Relaxed crystal structures

ZnAs2 (P43212), relaxed in r2SCAN:
{"group": "P4_32_12", "cell": {"a": 5.379, "c": 19.335}, "sites": [["Zn", "8b", 0.1399, 0.3498, 0.1983], ["As", "8b", -0.0039, 0.0205, 0.3736], ["As", "8b", 0.1727, 0.6887, 0.4455]]}

HgP2 (P43212), relaxed in r2SCAN:
{"group": "P4_32_12", "cell": {"a": 5.291, "c": 19.75}, "sites": [["Hg", "8b", 0.1296, 0.3486, 0.2047], ["P", "8b", 0.0191, 0.0179, 0.3743], ["P", "8b", 0.1892, 0.7078, 0.4342]]}

CdAs2 (P43212), relaxed in r2SCAN:
{"group": "P4_32_12", "cell": {"a": 5.641, "c": 20.707}, "sites": [["Cd", "8b", 0.1286, 0.3552, 0.2006], ["As", "8b", 0.0083, 0.0239, 0.3733], ["As", "8b", 0.1847, 0.7085, 0.4394]]}

KP (P212121), relaxed in r2SCAN:
{"group": "P2_12_12_1", "cell": {"a": 6.531, "b": 6.03, "c": 11.34}, "sites": [["K", "4a", 0.4008, 0.918, 0.0311], ["K", "4a", 0.1323, 0.6502, 0.3346], ["P", "4a", 0.3311, 0.1573, 0.2787], ["P", "4a", 0.4371, 0.4188, 0.1484]]}
